Relaxed structures from a DFT study of the reaction GeH3SiH3(g) → GeH3* + SiH3* (dissociative adsorption) at two neighbouring rebonded atoms at a step's foot (bare Si and bare Si) on otherwise H-covered Si(001)-2×1 with rebonded SB steps

They can include metastable forms and reference structures, such as a clean host or a free molecule. Learned potentials proposed many of the starting structures, and made any amorphous part.

A slab (GeH96Si205), relaxed in r2SCAN+rVV10 with the first 128 atoms held:
302
Lattice="15.3748 0 0 0 30.7495 0 0 0 25" pbc="T T F"
H 1.922 0.789 6
H 5.766 0.789 6
H 9.609 0.789 6
H 13.453 0.789 6
H 1.922 3.055 6
H 5.766 3.055 6
H 9.609 3.055 6
H 13.453 3.055 6
H 1.922 4.633 6
H 5.766 4.633 6
H 9.609 4.633 6
H 13.453 4.633 6
H 1.922 6.899 6
H 5.766 6.899 6
H 9.609 6.899 6
H 13.453 6.899 6
H 1.922 8.476 6
H 5.766 8.476 6
H 9.609 8.476 6
H 13.453 8.476 6
H 1.922 10.742 6
H 5.766 10.742 6
H 9.609 10.742 6
H 13.453 10.742 6
H 1.922 12.32 6
H 5.766 12.32 6
H 9.609 12.32 6
H 13.453 12.32 6
H 1.922 14.586 6
H 5.766 14.586 6
H 9.609 14.586 6
H 13.453 14.586 6
H 1.922 16.164 6
H 5.766 16.164 6
H 9.609 16.164 6
H 13.453 16.164 6
H 1.922 18.43 6
H 5.766 18.43 6
H 9.609 18.43 6
H 13.453 18.43 6
H 1.922 20.007 6
H 5.766 20.007 6
H 9.609 20.007 6
H 13.453 20.007 6
H 1.922 22.273 6
H 5.766 22.273 6
H 9.609 22.273 6
H 13.453 22.273 6
H 1.922 23.851 6
H 5.766 23.851 6
H 9.609 23.851 6
H 13.453 23.851 6
H 1.922 26.117 6
H 5.766 26.117 6
H 9.609 26.117 6
H 13.453 26.117 6
H 1.922 27.695 6
H 5.766 27.695 6
H 9.609 27.695 6
H 13.453 27.695 6
H 1.922 29.961 6
H 5.766 29.961 6
H 9.609 29.961 6
H 13.453 29.961 6
Si 1.922 1.922 6.968
Si 5.766 1.922 6.968
Si 9.609 1.922 6.968
Si 13.453 1.922 6.968
Si 1.922 5.766 6.968
Si 5.766 5.766 6.968
Si 9.609 5.766 6.968
Si 13.453 5.766 6.968
Si 1.922 9.609 6.968
Si 5.766 9.609 6.968
Si 9.609 9.609 6.968
Si 13.453 9.609 6.968
Si 1.922 13.453 6.968
Si 5.766 13.453 6.968
Si 9.609 13.453 6.968
Si 13.453 13.453 6.968
Si 1.922 17.297 6.968
Si 5.766 17.297 6.968
Si 9.609 17.297 6.968
Si 13.453 17.297 6.968
Si 1.922 21.14 6.968
Si 5.766 21.14 6.968
Si 9.609 21.14 6.968
Si 13.453 21.14 6.968
Si 1.922 24.984 6.968
Si 5.766 24.984 6.968
Si 9.609 24.984 6.968
Si 13.453 24.984 6.968
Si 1.922 28.828 6.968
Si 5.766 28.828 6.968
Si 9.609 28.828 6.968
Si 13.453 28.828 6.968
Si 0 1.922 8.327
Si 3.844 1.922 8.327
Si 7.687 1.922 8.327
Si 11.531 1.922 8.327
Si 0 5.766 8.327
Si 3.844 5.766 8.327
Si 7.687 5.766 8.327
Si 11.531 5.766 8.327
Si 0 9.609 8.327
Si 3.844 9.609 8.327
Si 7.687 9.609 8.327
Si 11.531 9.609 8.327
Si 0 13.453 8.327
Si 3.844 13.453 8.327
Si 7.687 13.453 8.327
Si 11.531 13.453 8.327
Si 0 17.297 8.327
Si 3.844 17.297 8.327
Si 7.687 17.297 8.327
Si 11.531 17.297 8.327
Si 0 21.14 8.327
Si 3.844 21.14 8.327
Si 7.687 21.14 8.327
Si 11.531 21.14 8.327
Si 0 24.984 8.327
Si 3.844 24.984 8.327
Si 7.687 24.984 8.327
Si 11.531 24.984 8.327
Si 0 28.828 8.327
Si 3.844 28.828 8.327
Si 7.687 28.828 8.327
Si 11.531 28.828 8.327
Si 0 3.844 9.63
Si 3.844 3.844 9.63
Si 7.688 3.844 9.63
Si 11.531 3.844 9.63
Si 3.862 11.527 9.613
Si 7.668 11.526 9.616
Si 11.549 11.526 9.615
Si 15.357 11.528 9.612
Si 3.863 26.91 9.616
Si 7.668 26.911 9.616
Si 11.551 26.911 9.616
Si 15.355 26.911 9.616
Si 3.868 15.38 9.668
Si 7.664 15.379 9.67
Si 11.557 15.38 9.669
Si 15.349 15.38 9.67
Si 3.877 19.218 9.711
Si 7.655 19.218 9.711
Si 11.564 19.218 9.711
Si 15.342 19.218 9.711
Si 3.869 23.056 9.669
Si 7.663 23.056 9.669
Si 11.556 23.056 9.669
Si 15.35 23.056 9.669
Si -0.002 7.717 9.793
Si 3.846 7.718 9.794
Si 7.686 7.718 9.795
Si 11.532 7.718 9.795
Si 3.846 30.719 9.795
Si 7.686 30.719 9.795
Si 11.533 30.719 9.795
Si 15.373 30.719 9.795
Si 1.922 3.844 10.944
Si 5.766 3.844 10.945
Si 9.609 3.845 10.946
Si 13.453 3.845 10.945
Si 1.921 11.498 10.867
Si 9.609 11.493 10.872
Si 13.455 11.583 10.949
Si 1.922 26.94 10.869
Si 9.609 26.94 10.869
Si 5.763 11.581 10.953
Si 1.922 15.38 10.953
Si 9.612 15.378 10.955
Si 1.922 19.218 11.006
Si 9.609 19.217 11.006
Si 1.922 23.056 10.953
Si 9.609 23.055 10.953
Si 5.766 26.857 10.958
Si 13.453 26.857 10.958
Si 5.765 15.428 11.072
Si 13.452 15.426 11.075
Si 5.766 23.008 11.073
Si 13.453 23.008 11.073
Si 1.922 7.757 11.232
Si 5.766 7.777 11.244
Si 9.608 7.757 11.238
Si 13.453 7.777 11.242
Si 5.766 19.218 11.174
Si 13.453 19.217 11.175
Si 1.922 30.679 11.235
Si 5.766 30.659 11.245
Si 9.609 30.68 11.234
Si 13.453 30.66 11.245
Si 1.922 13.392 12.161
Si 9.614 13.388 12.163
Si 1.922 25.043 12.161
Si 9.609 25.043 12.161
Si 5.761 13.47 12.335
Si 13.453 13.466 12.34
Si 1.922 17.268 12.304
Si 9.61 17.267 12.305
Si 1.922 21.167 12.304
Si 9.609 21.166 12.304
Si 5.766 24.966 12.338
Si 13.453 24.966 12.338
Si 1.922 2.01 12.429
Si 5.766 2.004 12.427
Si 9.61 2.01 12.43
Si 13.453 2.004 12.427
Si 1.922 5.678 12.428
Si 5.766 5.685 12.428
Si 9.609 5.678 12.432
Si 13.453 5.685 12.427
Si 1.921 9.848 12.52
Si 9.611 9.849 12.532
Si 13.452 9.882 12.541
Si 1.922 28.588 12.525
Si 9.609 28.588 12.525
Si 5.766 9.881 12.551
Si 5.766 17.271 12.556
Si 13.453 17.271 12.557
Si 5.766 21.164 12.556
Si 13.453 21.164 12.556
Si 5.766 28.557 12.559
Si 13.453 28.557 12.559
Si -0.001 2.639 13.642
Si 3.846 2.639 13.642
Si 7.686 2.638 13.642
Si 11.533 2.639 13.643
Si 7.686 5.049 13.645
Si -0.001 5.051 13.642
Si 3.845 5.05 13.642
Si 11.533 5.051 13.645
Si 0.063 13.13 13.567
Si 3.781 13.13 13.569
Si 7.748 13.135 13.558
Si 11.472 13.124 13.575
Si 0.063 25.303 13.567
Si 3.781 25.303 13.567
Si 7.75 25.303 13.567
Si 11.469 25.302 13.567
Si 0.021 10.631 13.73
Si 3.819 10.63 13.733
Si 7.708 10.633 13.747
Si 0.024 27.802 13.736
Si 3.82 27.802 13.736
Si 7.711 27.802 13.736
Si 11.507 27.801 13.736
Si 11.516 10.614 13.751
Si 0.116 17.179 13.804
Si 3.728 17.179 13.804
Si 7.803 17.179 13.804
Si 11.416 17.177 13.805
Si 0.116 21.255 13.804
Si 3.728 21.255 13.804
Si 7.803 21.255 13.804
Si 11.415 21.255 13.804
Si 0.712 15.064 14.9
Si 3.132 15.065 14.901
Si 8.397 15.063 14.899
Si 10.819 15.062 14.903
Si 0.712 23.369 14.9
Si 3.132 23.369 14.9
Si 8.399 23.369 14.9
Si 10.819 23.369 14.9
H -0.001 2.113 15.04
H 3.845 2.113 15.04
H 7.686 2.111 15.04
H 11.532 2.112 15.04
H -0.001 5.577 15.04
H 3.844 5.576 15.04
H 7.687 5.573 15.043
H 11.534 5.576 15.043
Si 0.715 19.217 14.98
Si 3.129 19.217 14.98
Si 8.402 19.217 14.98
Si 10.816 19.216 14.981
H 0.039 10.139 15.139
H 3.793 10.134 15.141
H 0.039 28.293 15.146
H 3.804 28.293 15.146
H 7.727 28.293 15.146
H 11.492 28.292 15.146
Ge 11.615 9.613 15.916
H 10.55 8.523 16.032
Si 7.556 9.968 15.982
H 7.561 8.487 16.114
H 12.98 8.951 16.1
H 0.227 15.065 16.313
H 3.617 15.066 16.314
H 7.911 15.061 16.312
H 11.301 15.065 16.317
H 0.227 23.369 16.313
H 3.617 23.369 16.313
H 7.914 23.368 16.313
H 11.304 23.368 16.313
H 0.221 19.218 16.39
H 3.623 19.217 16.39
H 7.908 19.217 16.39
H 11.31 19.217 16.391
H 6.278 10.493 16.534
H 8.671 10.532 16.785
H 11.408 10.611 17.05
